Relaxed structures: F-43m InAs(110) on P-4m2 Si3Ge(112) [diamond structure (110)]

3 cells of InAs(110) on 2 of Si3Ge(112), with [1-1-2] along [11-1]; the film is strained by +4.0% and +3.8% in the plane and −2.5% along its normal. The learned potential PET-MAD placed the film on the substrate, for up to three pairs of terminations. DFT then relaxed up to 6 Å on each side of the interface, with the rest of the substrate held and the rest of the film rigid, and the same atoms of each slab alone.

The strained slab of F-43m InAs(110) alone (33 As and 33 In atoms), relaxed in r2SCAN+rVV10:
66
Lattice="0 7.7543 0 -10.9406 0 0 0 0 34.56" pbc="T T F"
As -7.329 1.275 6.591
As -0.035 3.86 6.591
As -3.682 6.444 6.591
In -9.871 1.553 7.305
In -2.577 4.138 7.305
In -6.224 6.722 7.305
In -6.483 2.473 8.807
In -10.129 5.059 8.807
In -2.836 7.643 8.807
As -3.783 2.422 8.895
As -7.429 5.007 8.895
As -0.135 7.592 8.895
In -10.123 1.196 11.007
As -7.408 1.166 10.966
In -2.829 3.781 11.007
As -0.115 3.751 10.966
As -3.761 6.336 10.966
In -6.476 6.366 11.007
As -3.777 2.435 13.084
In -6.482 2.479 13.083
As -7.424 5.019 13.084
In -10.129 5.063 13.083
In -2.835 7.648 13.083
As -0.131 7.604 13.084
As -7.424 1.142 15.182
In -10.129 1.186 15.182
As -0.131 3.727 15.182
In -2.835 3.771 15.182
As -3.777 6.312 15.182
In -6.482 6.356 15.182
As -3.777 2.435 17.28
In -6.482 2.479 17.28
As -7.424 5.019 17.28
In -10.129 5.063 17.28
In -2.835 7.648 17.28
As -0.131 7.604 17.28
As -7.424 1.142 19.378
In -10.129 1.186 19.378
As -0.131 3.727 19.378
In -2.835 3.771 19.378
As -3.777 6.312 19.378
In -6.482 6.356 19.378
As -3.777 2.435 21.477
In -6.482 2.479 21.476
As -7.424 5.019 21.477
In -10.129 5.063 21.476
In -2.835 7.648 21.476
As -0.131 7.604 21.477
In -10.119 1.198 23.544
In -2.825 3.782 23.544
In -6.472 6.367 23.544
As -7.404 1.166 23.596
As -0.111 3.751 23.596
As -3.757 6.335 23.596
As -3.784 2.418 25.661
In -6.478 2.478 25.749
As -7.431 5.003 25.661
In -10.125 5.063 25.749
In -2.831 7.648 25.749
As -0.137 7.587 25.661
In -9.88 1.545 27.252
In -2.586 4.13 27.252
In -6.233 6.714 27.252
As -7.332 1.272 27.962
As -0.038 3.857 27.962
As -3.685 6.442 27.962
